Relaxed surfaces of Hf7RbN8 (P-6m2)

Miller indices refer to the conventional cell with roughly a = 3.2 Å, c = 22.5 Å. A slab's termination, or an adsorbate's site, needn't be the most stable one. Unless it was free, the lattice is the bulk crystal's, which may come from another functional.

A (0001) slab (14 Hf, 16 N and 2 Rb atoms), relaxed in r2SCAN:
32
Lattice="3.2156 0 0 0 5.5697 0 0 0 38.4369" pbc="T T F"
Rb 1.608 0.854 8.043
N 0 1.838 10.236
N 1.608 4.672 10.284
Hf 1.608 2.801 11.141
Hf 0 5.567 11.226
N 1.608 0.944 12.682
N 0 3.707 12.663
Hf 0 1.867 13.962
Hf 1.608 4.642 13.974
N 0 0.008 15.267
N 1.608 2.786 15.269
Hf 1.608 0.931 16.565
Hf 0 3.717 16.565
N 0 1.86 17.826
N 1.608 4.646 17.826
Hf 0 0.004 19.219
Hf 1.608 2.789 19.217
N 0 1.862 20.61
N 1.608 4.645 20.611
Hf 1.608 0.932 21.872
Hf 0 3.716 21.872
N 0 0.001 23.168
N 1.608 2.792 23.17
Hf 0 1.857 24.463
Hf 1.608 4.652 24.475
N 1.608 0.923 25.774
N 0 3.729 25.755
Hf 1.608 2.782 27.211
Hf 0 0.017 27.296
N 0 1.887 28.152
N 1.608 4.623 28.201
Rb 0 3.638 30.394

A (10-13) slab (28 Hf, 32 N and 4 Rb atoms), relaxed in r2SCAN with the first 28 atoms held:
64
Lattice="3.2156 0 0 1.6078 24.0356 0 0 0 29.011" pbc="T T F"
N 1.608 12.39 12.179
N 3.216 20.472 12.205
Rb 3.216 9.921 12.253
Hf 1.608 18.969 12.638
N 3.216 17.435 13.059
N 3.216 1.761 13.189
N 1.608 4.536 13.227
N 3.216 7.128 13.198
N 3.216 23.082 13.172
Hf 1.608 15.893 13.477
N 3.216 14.337 13.89
Hf 1.608 12.67 14.263
Hf 3.216 21.132 14.429
Hf 1.608 2.658 14.511
Hf 1.608 23.939 14.48
Hf 3.216 5.558 14.596
N 3.216 11.422 14.79
N 1.608 19.504 14.816
Rb 1.608 8.953 14.865
Hf 3.216 18.001 15.249
N 1.608 16.467 15.67
N 1.608 0.793 15.8
N 3.216 3.568 15.839
N 1.608 6.16 15.809
N 1.608 22.114 15.784
Hf 3.216 14.925 16.088
N 1.608 13.369 16.502
Hf 3.216 11.702 16.874
N 1.608 0.68 8.312
Hf 3.216 1.554 9.25
Hf 3.216 22.923 9.391
N 1.608 21.373 9.535
Hf 3.216 19.925 10.144
N 1.608 18.36 10.395
N 1.608 2.663 10.577
N 1.608 23.981 10.606
Hf 3.216 16.887 10.983
N 1.608 15.303 11.26
Hf 3.216 3.552 11.804
Hf 3.216 13.764 11.835
Hf 1.608 0.857 11.94
Hf 1.608 22.075 11.866
Hf 1.608 6.365 12.09
Hf 1.608 20.148 16.938
Hf 3.216 1.774 17.059
Hf 3.216 22.991 17.239
Hf 1.608 4.639 17.362
N 3.216 18.569 17.44
N 1.608 10.511 17.506
Hf 1.608 17.031 17.721
N 1.608 2.554 18.143
Rb 3.216 7.893 18.054
N 3.216 15.558 18.299
N 1.608 23.995 18.354
N 3.216 5.13 18.498
Hf 1.608 13.989 18.554
N 3.216 12.646 19.048
Hf 1.608 10.864 19.577
Hf 1.608 1.332 19.762
N 3.216 9.859 20.263
Hf 3.216 4.38 20.507
N 3.216 2.165 20.622
N 1.608 5.228 21.27
Rb 1.608 7.893 21.869

A (10-13) slab (42 Hf, 48 N and 6 Rb atoms), relaxed in r2SCAN with the first 28 atoms held:
96
Lattice="3.2156 0 0 1.6078 24.0356 0 0 0 34.2333" pbc="T T F"
N 3.216 11.422 14.79
N 1.608 19.504 14.816
Rb 1.608 8.953 14.865
Hf 3.216 18.001 15.249
N 1.608 16.467 15.67
N 1.608 0.793 15.8
N 3.216 3.568 15.839
N 1.608 6.16 15.809
N 1.608 22.114 15.784
Hf 3.216 14.925 16.088
N 1.608 13.369 16.502
Hf 3.216 11.702 16.874
Hf 1.608 20.164 17.041
Hf 3.216 1.69 17.122
Hf 3.216 22.971 17.091
Hf 1.608 4.59 17.207
N 1.608 10.454 17.401
N 3.216 18.536 17.427
Rb 3.216 7.985 17.476
Hf 1.608 17.033 17.86
N 3.216 15.499 18.281
N 1.608 2.6 18.45
N 3.216 5.192 18.421
N 3.216 21.146 18.395
N 1.608 23.861 18.411
Hf 1.608 13.957 18.7
N 3.216 12.401 19.113
Hf 1.608 10.734 19.485
N 1.608 0.655 8.335
Hf 3.216 1.53 9.271
Hf 3.216 22.912 9.425
N 1.608 21.372 9.564
Hf 3.216 19.938 10.169
N 1.608 18.398 10.418
N 1.608 2.626 10.595
N 1.608 23.964 10.636
Hf 3.216 16.923 11.001
N 1.608 15.376 11.221
Rb 3.216 10.233 11.462
Hf 3.216 3.532 11.793
Hf 3.216 13.89 11.818
Hf 1.608 22.061 11.914
Hf 1.608 0.815 11.968
Hf 1.608 6.347 12.033
N 1.608 12.525 12.09
N 3.216 20.449 12.235
Hf 1.608 18.969 12.69
N 3.216 7.071 13.094
N 3.216 17.459 13.07
N 3.216 1.778 13.19
N 1.608 4.505 13.206
N 3.216 23.027 13.254
Hf 1.608 15.938 13.507
N 3.216 14.329 13.887
Hf 1.608 12.631 14.223
Hf 1.608 2.681 14.481
Hf 3.216 21.113 14.466
Hf 1.608 23.955 14.531
Hf 3.216 5.525 14.609
Hf 1.608 0.762 19.643
Hf 3.216 19.231 19.641
Hf 1.608 21.949 19.702
Hf 3.216 3.651 19.91
N 1.608 17.615 20.019
N 3.216 9.511 20.091
Rb 1.608 6.94 20.336
Hf 3.216 16.1 20.433
N 1.608 14.586 20.865
N 3.216 1.628 20.958
N 1.608 20.223 21.019
N 3.216 22.837 20.977
N 1.608 4.203 21.1
Hf 3.216 13.059 21.25
N 1.608 11.484 21.782
Hf 1.608 18.237 22.142
Hf 3.216 9.764 22.186
Hf 1.608 23.854 22.199
Hf 3.216 21.062 22.468
Hf 1.608 2.669 22.614
N 3.216 16.682 22.659
N 1.608 8.592 22.838
Hf 1.608 15.157 22.914
N 1.608 0.607 23.279
Rb 3.216 5.943 23.498
N 3.216 13.674 23.495
N 1.608 22.096 23.576
N 3.216 3.162 23.742
Hf 1.608 12.123 23.782
N 3.216 10.768 24.305
Hf 1.608 9.005 24.898
Hf 3.216 23.479 24.933
N 3.216 8.005 25.603
N 3.216 0.301 25.793
Hf 3.216 2.504 25.77
N 1.608 3.388 26.505
Rb 1.608 6.043 27.218

A (10-10) slab (28 Hf, 32 N and 4 Rb atoms), relaxed in r2SCAN with the first 40 atoms held:
64
Lattice="3.2156 0 0 0 22.5369 0 0 0 31.6807" pbc="T T F"
Hf 1.608 2.65 12.591
N 1.608 6.559 12.591
N 1.608 15.978 12.591
Hf 1.608 19.887 12.591
Hf 0 0 13.52
N 0 3.943 13.52
Hf 0 7.992 13.52
Hf 0 14.545 13.52
N 0 18.594 13.52
N 1.608 1.392 14.448
Hf 1.608 5.243 14.448
N 1.608 8.979 14.448
N 1.608 13.558 14.448
Hf 1.608 17.294 14.448
N 1.608 21.145 14.448
Hf 0 2.65 15.376
N 0 6.559 15.376
Rb 0 11.268 15.376
N 0 15.978 15.376
Hf 0 19.887 15.376
Hf 1.608 0 16.304
N 1.608 3.943 16.304
Hf 1.608 7.992 16.304
Hf 1.608 14.545 16.304
N 1.608 18.594 16.304
N 0 1.392 17.233
Hf 0 5.243 17.233
N 0 8.979 17.233
N 0 13.558 17.233
Hf 0 17.294 17.233
N 0 21.145 17.233
Hf 1.608 2.65 18.161
N 1.608 6.559 18.161
Rb 1.608 11.268 18.161
N 1.608 15.978 18.161
Hf 1.608 19.887 18.161
N 0 3.943 19.089
Hf 0 7.992 19.089
Hf 0 14.545 19.089
N 0 18.594 19.089
Hf 0 0 8.301
N 1.608 1.423 8.925
N 1.608 21.114 8.925
Hf 0 2.63 9.95
Hf 0 19.907 9.95
N 1.608 4.019 10.698
N 1.608 18.518 10.698
Hf 1.608 0 10.815
N 0 1.385 11.686
N 0 21.152 11.686
Hf 0 5.173 11.752
Hf 0 17.364 11.752
Hf 1.608 5.315 19.904
Hf 1.608 17.222 19.904
N 1.608 8.959 20.032
N 1.608 13.578 20.032
N 0 6.454 20.827
N 0 16.083 20.827
Rb 0 11.268 21.05
Hf 1.608 8.065 21.904
Hf 1.608 14.472 21.904
N 0 8.956 22.75
N 0 13.581 22.75
Rb 1.608 11.268 24.109

A (10-11) slab (28 Hf, 32 N and 4 Rb atoms), relaxed in r2SCAN with the first 42 atoms held:
64
Lattice="3.2156 0 0 1.6078 22.7083 0 0 0 31.7414" pbc="T T F"
Hf 3.216 19.509 12.231
Hf 3.216 4.748 12.278
Hf 1.608 14.094 12.498
Hf 1.608 2.061 12.881
N 1.608 18.112 12.994
N 3.216 13 13.298
N 1.608 5.94 13.361
Hf 1.608 22.025 13.478
Hf 3.216 16.708 13.756
Rb 1.608 10.614 13.938
N 3.216 3.23 13.961
N 3.216 20.53 14.228
Hf 3.216 7.248 14.458
N 1.608 15.289 14.516
N 1.608 0.585 14.57
Hf 1.608 4.407 15.042
Hf 1.608 19.167 14.995
Hf 3.216 13.752 15.261
N 1.608 8.114 15.5
Hf 3.216 1.719 15.645
N 3.216 17.771 15.758
N 3.216 5.598 16.124
N 1.608 12.659 16.062
Hf 3.216 21.684 16.241
Hf 1.608 16.366 16.52
N 1.608 2.889 16.725
Rb 3.216 10.273 16.702
N 1.608 20.188 16.992
Hf 1.608 6.907 17.222
N 3.216 0.243 17.333
N 3.216 14.947 17.28
Hf 3.216 4.065 17.806
Hf 3.216 18.826 17.759
Hf 1.608 13.411 18.025
N 3.216 7.773 18.264
Hf 1.608 1.378 18.409
N 1.608 17.429 18.522
N 3.216 12.317 18.825
N 1.608 5.257 18.888
Hf 3.216 16.025 19.284
N 3.216 2.547 19.489
Rb 1.608 9.931 19.466
Hf 1.608 22.669 8.3
N 3.216 21.176 8.748
N 1.608 1.294 9.09
Hf 1.608 19.852 9.614
N 3.216 18.38 10.19
Hf 3.216 2.376 10.252
Hf 3.216 22.363 10.796
N 1.608 3.68 11.148
Hf 1.608 17.095 11.093
N 1.608 20.875 11.486
N 3.216 15.599 11.741
N 3.216 0.925 11.826
N 1.608 14.767 19.978
Hf 3.216 6.678 20.073
Hf 1.608 3.859 20.471
Hf 3.216 12.997 20.809
N 1.608 7.489 21.054
N 3.216 4.837 21.465
N 1.608 12.048 21.545
Hf 1.608 6.309 22.823
Rb 3.216 9.773 23.017
N 3.216 7.004 23.709

A (10-12) slab (28 Hf, 32 N and 4 Rb atoms), relaxed in r2SCAN with the first 34 atoms held:
64
Lattice="3.2156 0 0 0 23.2149 0 0 0 30.0898" pbc="T T F"
N 0 18.051 12.411
Rb 0 10.494 12.456
Hf 1.608 7.09 12.571
Hf 0 4.199 12.813
Hf 1.608 16.566 13
Hf 1.608 1.459 13.092
Hf 0 21.879 13.357
N 0 15.066 13.586
N 0 7.826 13.709
N 1.608 20.305 13.924
N 1.608 5.253 14.029
Hf 1.608 13.452 14.143
N 0 2.491 14.303
Hf 0 18.86 14.524
N 1.608 23.007 14.592
N 0 12.271 14.807
N 1.608 17.383 15.115
Rb 1.608 9.826 15.159
Hf 0 6.422 15.274
Hf 1.608 3.531 15.516
Hf 0 15.898 15.704
Hf 0 0.791 15.795
Hf 1.608 21.211 16.06
N 1.608 14.398 16.289
N 1.608 7.158 16.412
N 0 19.636 16.628
N 0 4.585 16.733
Hf 0 12.784 16.847
N 1.608 1.823 17.006
Hf 1.608 18.192 17.227
N 0 22.339 17.296
N 1.608 11.603 17.511
N 0 16.715 17.818
Rb 0 9.158 17.863
Hf 0 23.12 8.278
N 1.608 21.594 8.568
N 1.608 1.142 9.218
Hf 0 20.198 9.273
N 1.608 18.678 9.67
Hf 0 17.295 10.401
Hf 0 2.064 10.48
Hf 1.608 22.53 10.739
N 1.608 15.764 10.848
N 0 20.963 11.251
N 1.608 3.153 11.597
Hf 0 14.298 11.589
N 0 0.478 11.898
Hf 1.608 19.499 11.862
N 1.608 13.029 12.058
Hf 0 2.982 18.148
Hf 1.608 5.857 18.148
Hf 1.608 15.197 18.269
Hf 1.608 0.228 18.412
N 0 13.891 18.879
N 1.608 3.843 19.195
N 0 6.489 19.199
N 0 1.197 19.567
Hf 1.608 12.116 19.552
N 0 11.152 20.266
Hf 1.608 2.613 20.856
Hf 0 5.634 21.231
N 0 3.463 21.673
Rb 1.608 9.205 21.873
N 1.608 6.476 21.968
